Relaxed structures from a DFT study of CoCp2 adsorbed on bare monoclinic HfO2(-111)

They can include metastable forms and reference structures, such as a clean host or a free molecule. Learned potentials proposed many of the starting structures, and made any amorphous part.

A slab (C10CoH10Hf36O72, net moment 1 μB), relaxed in r2SCAN+rVV10 with the first 36 atoms held:
129
Lattice="11.8704 0 0 -4.9449 11.0328 0 0 0 30" pbc="T T F"
O 7.925 3.174 5
O 2.319 6.852 5
O -3.286 10.529 5
O 10.59 0.415 5.448
O 4.985 4.093 5.448
O -0.62 7.771 5.448
O 4.385 0.5 5.553
O -1.22 4.177 5.553
O 5.045 7.855 5.553
O 8.164 0.628 5.949
Hf 9.442 2.306 5.904
O 2.559 4.306 5.949
Hf 3.837 5.984 5.904
O -3.046 7.983 5.949
Hf -1.768 9.662 5.904
O 1.771 1.988 6.135
O 8.036 5.665 6.135
O 2.431 9.343 6.135
Hf 3.791 2.556 6.16
Hf -1.815 6.234 6.16
Hf 4.451 9.911 6.16
Hf 6.25 0.095 6.445
Hf 0.579 0.316 6.425
Hf 0.645 3.773 6.445
Hf 6.844 3.994 6.425
Hf 6.91 7.45 6.445
Hf 1.239 7.671 6.425
O 5.826 2.099 6.943
O 0.221 5.776 6.943
O 6.486 9.454 6.943
O -0.571 2.208 7.154
O 5.695 5.886 7.154
O 0.089 9.564 7.154
O 8.513 3.061 7.492
O 2.908 6.738 7.492
O -2.697 10.416 7.492
O 3.735 2.896 8.13
O -1.868 6.566 8.131
O 4.397 10.257 8.131
O 6.636 0.18 8.499
O 1.032 3.86 8.497
O 7.298 7.534 8.495
O 0.227 0.263 8.733
O 6.491 3.941 8.734
O 0.888 7.617 8.733
Hf 5.486 2.027 9.044
Hf -0.117 5.696 9.033
Hf 6.142 9.38 9.03
O 4.216 0.427 9.203
O -1.393 4.108 9.201
O 4.87 7.788 9.18
Hf -0.284 2.241 9.27
Hf 5.977 5.917 9.271
Hf 0.375 9.593 9.269
Hf 8.536 3.527 9.504
Hf 2.934 7.22 9.497
Hf -2.671 10.893 9.497
O 9.65 1.67 9.58
O 4.04 5.355 9.585
O -1.571 9.022 9.564
Hf 8.367 0.085 9.749
Hf 2.773 3.753 9.748
Hf -2.837 7.435 9.735
O 1.763 1.837 10.046
O 8.028 5.51 10.047
O 2.426 9.198 10.044
O 7.228 1.921 10.281
O 1.617 5.596 10.283
O -3.993 9.271 10.276
O 4.493 2.882 10.637
O -1.084 6.564 10.646
O 5.17 10.234 10.646
O -0.245 2.737 11.275
O 6.017 6.447 11.268
O 0.389 10.031 11.28
O 8.835 3.564 11.636
O 3.219 7.259 11.619
O -2.383 10.91 11.609
O 8.026 0.013 11.842
O -3.172 7.359 11.825
O 2.437 3.686 11.851
Hf 1.413 1.78 12.341
Hf 7.681 5.462 12.31
Hf 2.009 5.691 12.333
Hf 2.07 9.143 12.347
Hf -3.602 9.356 12.327
Hf 7.606 2.016 12.37
O 6.454 3.815 12.491
O 0.223 0.114 12.619
Hf 4.459 3.213 12.636
Hf -1.14 6.901 12.615
Hf 5.128 10.586 12.611
O 5.667 1.464 12.712
O 0.883 7.472 12.661
O 0.094 5.157 12.843
Hf -0.537 10.829 12.847
Hf -1.176 3.474 12.859
Hf 5.077 7.161 12.859
O 6.363 8.836 12.866
O 9.522 1.581 13.207
O 3.863 5.31 13.244
O -1.745 8.953 13.235
O 3.25 1.652 13.322
O -2.341 5.365 13.328
O 3.928 9.046 13.335
O 0.336 2.602 13.775
O 6.597 6.27 13.761
O 0.988 9.976 13.775
H 8.426 2.996 15.239
H 6.361 4.735 15.246
C 7.379 2.734 15.287
C 6.284 3.665 15.389
C 6.861 1.436 15.54
C 5.074 2.921 15.524
H 7.412 0.509 15.58
C 5.446 1.558 15.723
H 4.085 3.333 15.664
H 4.774 0.736 15.924
Co 6.401 2.647 17.162
H 8.77 3.525 18.484
H 6.586 5.101 18.506
C 7.758 3.196 18.668
C 6.59 4.033 18.667
H 7.955 0.991 18.871
C 7.332 1.871 18.865
C 5.898 1.887 19.009
C 5.454 3.231 18.962
H 4.432 3.57 19.028
H 5.275 1.018 19.157

A slab (C10CoH10Hf36O72, net moment 1 μB), relaxed in r2SCAN+rVV10 with the first 36 atoms held:
129
Lattice="11.8704 0 0 -4.9449 11.0328 0 0 0 30" pbc="T T F"
O 7.925 3.174 5
O 2.319 6.852 5
O -3.286 10.529 5
O 10.59 0.415 5.448
O 4.985 4.093 5.448
O -0.62 7.771 5.448
O 4.385 0.5 5.553
O -1.22 4.177 5.553
O 5.045 7.855 5.553
O 8.164 0.628 5.949
Hf 9.442 2.306 5.904
O 2.559 4.306 5.949
Hf 3.837 5.984 5.904
O -3.046 7.983 5.949
Hf -1.768 9.662 5.904
O 1.771 1.988 6.135
O 8.036 5.665 6.135
O 2.431 9.343 6.135
Hf 3.791 2.556 6.16
Hf -1.815 6.234 6.16
Hf 4.451 9.911 6.16
Hf 6.25 0.095 6.445
Hf 0.579 0.316 6.425
Hf 0.645 3.773 6.445
Hf 6.844 3.994 6.425
Hf 6.91 7.45 6.445
Hf 1.239 7.671 6.425
O 5.826 2.099 6.943
O 0.221 5.776 6.943
O 6.486 9.454 6.943
O -0.571 2.208 7.154
O 5.695 5.886 7.154
O 0.089 9.564 7.154
O 8.513 3.061 7.492
O 2.908 6.738 7.492
O -2.697 10.416 7.492
O 3.735 2.897 8.131
O -1.87 6.568 8.127
O 4.396 10.241 8.131
O 6.637 0.179 8.496
O 1.033 3.857 8.498
O 7.292 7.538 8.496
O 0.227 0.262 8.731
O 6.49 3.942 8.733
O 0.886 7.617 8.733
Hf 5.485 2.025 9.026
Hf -0.111 5.699 9.035
Hf 6.145 9.376 9.032
O 4.215 0.429 9.193
O -1.384 4.105 9.209
O 4.872 7.784 9.211
Hf -0.285 2.235 9.274
Hf 5.978 5.92 9.283
Hf 0.372 9.593 9.271
Hf 8.54 3.54 9.497
Hf 2.929 7.202 9.508
Hf -2.671 10.897 9.5
O 9.639 1.668 9.565
O 4.041 5.347 9.584
O -1.568 9.029 9.577
Hf 8.373 0.079 9.736
Hf -2.842 7.434 9.733
Hf 2.759 3.76 9.753
O 1.765 1.839 10.044
O 8.028 5.515 10.04
O 2.422 9.186 10.045
O 7.221 1.922 10.273
O 1.619 5.598 10.289
O -3.99 9.278 10.279
O 4.511 2.877 10.635
O -1.104 6.568 10.618
O 5.185 10.248 10.641
O -0.275 2.661 11.29
O 6.022 6.412 11.291
O 0.404 10.08 11.28
O 8.833 3.568 11.617
O -2.383 10.929 11.623
O 3.206 7.253 11.653
O 8.033 0.002 11.818
O 2.406 3.671 11.843
O -3.174 7.359 11.827
Hf 7.615 1.999 12.325
Hf 2.078 9.13 12.319
Hf -3.599 9.362 12.331
Hf 1.415 1.784 12.36
Hf 7.677 5.461 12.35
Hf 2.018 5.678 12.389
Hf 4.478 3.211 12.594
O 6.501 3.78 12.639
Hf -1.149 6.894 12.581
O 0.85 7.47 12.592
Hf 5.131 10.583 12.608
O 0.229 0.113 12.673
O 0.054 5.136 12.725
O 5.711 1.456 12.843
O 6.362 8.83 12.849
Hf -1.194 3.471 12.855
Hf 5.08 7.141 12.895
Hf -0.523 10.817 12.873
O 3.98 5.226 13.074
O 9.467 1.594 13.236
O -1.741 8.961 13.233
O 3.275 1.678 13.345
O -2.339 5.362 13.342
O 3.933 9.067 13.315
O 0.337 2.634 13.788
O 6.615 6.279 13.791
O 0.992 9.927 13.779
H 0.79 5.585 15.035
H 1.954 8.041 15.057
C 1.838 5.797 15.188
C 2.439 7.1 15.284
C 2.78 4.873 15.735
C 3.811 6.935 15.677
H 4.523 7.734 15.827
H 2.607 3.814 15.86
C 4.005 5.566 15.989
H 4.929 5.124 16.327
Co 2.483 6.31 17.173
H 1.029 8.535 18.044
H -0.206 6.143 18.114
C 0.801 6.348 18.44
C 1.463 7.609 18.389
C 1.757 5.397 18.866
C 2.788 7.456 18.921
H 1.598 4.333 18.958
H 3.524 8.239 19.015
C 2.98 6.091 19.191
H 3.887 5.63 19.55

A slab (C10CoH10Hf36O72, net moment 1 μB), relaxed in r2SCAN+rVV10 with the first 36 atoms held:
129
Lattice="11.8704 0 0 -4.9449 11.0328 0 0 0 30" pbc="T T F"
O 7.925 3.174 5
O 2.319 6.852 5
O -3.286 10.529 5
O 10.59 0.415 5.448
O 4.985 4.093 5.448
O -0.62 7.771 5.448
O 4.385 0.5 5.553
O -1.22 4.177 5.553
O 5.045 7.855 5.553
O 8.164 0.628 5.949
Hf 9.442 2.306 5.904
O 2.559 4.306 5.949
Hf 3.837 5.984 5.904
O -3.046 7.983 5.949
Hf -1.768 9.662 5.904
O 1.771 1.988 6.135
O 8.036 5.665 6.135
O 2.431 9.343 6.135
Hf 3.791 2.556 6.16
Hf -1.815 6.234 6.16
Hf 4.451 9.911 6.16
Hf 6.25 0.095 6.445
Hf 0.579 0.316 6.425
Hf 0.645 3.773 6.445
Hf 6.844 3.994 6.425
Hf 6.91 7.45 6.445
Hf 1.239 7.671 6.425
O 5.826 2.099 6.943
O 0.221 5.776 6.943
O 6.486 9.454 6.943
O -0.571 2.208 7.154
O 5.695 5.886 7.154
O 0.089 9.564 7.154
O 8.513 3.061 7.492
O 2.908 6.738 7.492
O -2.697 10.416 7.492
O 3.738 2.889 8.131
O -1.868 6.58 8.131
O 4.396 10.252 8.13
O 6.637 0.182 8.496
O 1.033 3.857 8.495
O 7.297 7.536 8.498
O 0.226 0.264 8.734
O 6.493 3.94 8.734
O 0.887 7.619 8.732
Hf 5.488 2.019 9.033
Hf -0.123 5.703 9.03
Hf 6.147 9.382 9.044
O 4.212 0.43 9.2
O -1.395 4.111 9.179
O 4.877 7.782 9.201
Hf -0.288 2.24 9.27
Hf 5.981 5.916 9.27
Hf 0.377 9.597 9.27
Hf 8.54 3.543 9.497
Hf 2.935 7.216 9.496
Hf -2.674 10.882 9.504
O 9.646 1.677 9.586
O 4.036 5.345 9.565
O -1.559 9.025 9.581
Hf 8.379 0.076 9.748
Hf 2.769 3.758 9.735
Hf -2.843 7.441 9.749
O 1.764 1.833 10.046
O 8.032 5.521 10.044
O 2.424 9.193 10.046
O 7.223 1.919 10.283
O 1.613 5.594 10.275
O -3.982 9.276 10.281
O 4.521 2.886 10.646
O -1.095 6.556 10.645
O 5.153 10.236 10.637
O -0.246 2.773 11.266
O 5.996 6.358 11.28
O 0.419 10.097 11.274
O 8.826 3.582 11.619
O 3.224 7.234 11.609
O -2.374 10.919 11.636
O 2.434 3.682 11.824
O -3.184 7.369 11.844
O 8.044 0.009 11.85
Hf 1.419 1.785 12.306
Hf 7.615 2.015 12.332
Hf 7.678 5.466 12.346
Hf 2.005 5.679 12.326
Hf 2.076 9.137 12.34
Hf -3.602 9.372 12.374
O 0.189 0.14 12.484
Hf 4.467 3.225 12.614
Hf -1.135 6.909 12.61
O 0.885 7.471 12.616
Hf 5.121 10.57 12.634
O 6.489 3.796 12.658
O 6.329 8.821 12.718
O 5.701 1.482 12.845
Hf 5.07 7.154 12.848
Hf -1.186 3.484 12.859
O 0.101 5.16 12.868
Hf -0.513 10.832 12.857
O 9.47 1.633 13.243
O 3.861 5.276 13.235
O -1.68 8.934 13.2
O 3.266 1.688 13.326
O -2.336 5.368 13.335
O 3.912 9.01 13.323
O 0.334 2.591 13.759
O 6.594 6.298 13.775
O 0.998 9.958 13.774
H 0.275 1.012 15.207
H -2.747 10.129 15.23
C -3.813 9.964 15.269
C -4.823 10.986 15.365
C 5.777 10.348 15.52
H 7.902 7.753 15.63
C 7.432 8.723 15.575
C 6.031 8.964 15.745
H 4.828 10.85 15.652
H 5.289 8.21 15.966
Co 7.085 10.007 17.157
H 0.476 1.447 18.432
H -2.357 10.81 18.419
C 0.437 0.385 18.621
C -3.378 10.532 18.629
H -3.278 8.325 18.876
C -3.861 9.232 18.86
H 10.137 0.027 19.035
C 6.58 9.315 19.033
C 6.196 10.674 18.959
H 5.924 8.477 19.215

A slab (C10CoH10Hf36O72, net moment 1 μB), relaxed in r2SCAN+rVV10 with the first 36 atoms held:
129
Lattice="11.8704 0 0 -4.9449 11.0328 0 0 0 30" pbc="T T F"
O 7.925 3.174 5
O 2.319 6.852 5
O -3.286 10.529 5
O 10.59 0.415 5.448
O 4.985 4.093 5.448
O -0.62 7.771 5.448
O 4.385 0.5 5.553
O -1.22 4.177 5.553
O 5.045 7.855 5.553
O 8.164 0.628 5.949
Hf 9.442 2.306 5.904
O 2.559 4.306 5.949
Hf 3.837 5.984 5.904
O -3.046 7.983 5.949
Hf -1.768 9.662 5.904
O 1.771 1.988 6.135
O 8.036 5.665 6.135
O 2.431 9.343 6.135
Hf 3.791 2.556 6.16
Hf -1.815 6.234 6.16
Hf 4.451 9.911 6.16
Hf 6.25 0.095 6.445
Hf 0.579 0.316 6.425
Hf 0.645 3.773 6.445
Hf 6.844 3.994 6.425
Hf 6.91 7.45 6.445
Hf 1.239 7.671 6.425
O 5.826 2.099 6.943
O 0.221 5.776 6.943
O 6.486 9.454 6.943
O -0.571 2.208 7.154
O 5.695 5.886 7.154
O 0.089 9.564 7.154
O 8.513 3.061 7.492
O 2.908 6.738 7.492
O -2.697 10.416 7.492
O 3.735 2.903 8.132
O -1.866 6.575 8.125
O 4.399 10.25 8.13
O 6.638 0.182 8.495
O 1.036 3.858 8.498
O 7.294 7.539 8.494
O 0.228 0.265 8.732
O 6.489 3.941 8.733
O 0.885 7.618 8.735
Hf 5.483 2.026 9.028
Hf -0.108 5.698 9.034
Hf 6.145 9.377 9.032
O 4.212 0.431 9.18
O -1.387 4.104 9.189
O 4.869 7.786 9.197
Hf -0.285 2.24 9.273
Hf 5.978 5.92 9.274
Hf 0.374 9.597 9.273
Hf 8.542 3.541 9.496
Hf 2.927 7.206 9.509
Hf -2.669 10.899 9.499
O 9.645 1.669 9.577
O 4.044 5.35 9.59
O -1.562 9.027 9.592
Hf 8.372 0.08 9.737
Hf -2.841 7.433 9.73
Hf 2.76 3.765 9.758
O 8.03 5.514 10.036
O 2.423 9.191 10.041
O 1.764 1.841 10.05
O 7.222 1.921 10.275
O 1.619 5.599 10.29
O -3.988 9.28 10.274
O 4.507 2.872 10.641
O -1.116 6.539 10.621
O 5.18 10.238 10.643
O -0.258 2.715 11.284
O 6.043 6.444 11.271
O 0.42 10.126 11.273
O 8.842 3.571 11.613
O 3.219 7.263 11.646
O -2.377 10.935 11.622
O 8.04 0.006 11.825
O -3.171 7.366 11.824
O 2.409 3.685 11.853
Hf 1.421 1.79 12.35
Hf 7.62 2.005 12.325
Hf 7.685 5.466 12.341
Hf 2.079 9.142 12.323
Hf -3.595 9.368 12.324
Hf 2.03 5.694 12.397
O 0.84 7.496 12.501
O 0.225 0.124 12.638
Hf 4.482 3.223 12.6
O 6.504 3.79 12.613
Hf -1.146 6.905 12.578
Hf 5.132 10.586 12.61
O 0.078 5.163 12.816
O 5.721 1.472 12.874
Hf -1.189 3.487 12.855
Hf 5.092 7.152 12.862
O 6.37 8.843 12.853
Hf -0.517 10.831 12.87
O 4.003 5.241 13.057
O 9.475 1.605 13.232
O -1.736 8.964 13.226
O 3.273 1.684 13.34
O -2.34 5.365 13.33
O 3.937 9.059 13.328
O 0.326 2.614 13.786
O 6.611 6.282 13.778
O 0.985 9.921 13.776
H 1.059 6.757 14.89
C 1.97 6.211 15.082
H 1.309 4.057 15.182
C 2.061 4.81 15.394
C 3.162 6.817 15.613
H 3.362 7.88 15.628
C 3.372 4.548 15.902
C 4.053 5.781 16.036
H 3.756 3.572 16.162
H 5.062 5.92 16.391
Co 2.319 5.797 17.179
H -0.016 7.271 17.864
H -0.03 4.588 18.11
C 0.765 6.662 18.292
C 0.767 5.252 18.409
C 2.045 7.116 18.721
H 2.389 8.139 18.705
C 2.008 4.845 19.019
H 2.296 3.828 19.235
C 2.785 5.995 19.231
H 3.786 6.029 19.632
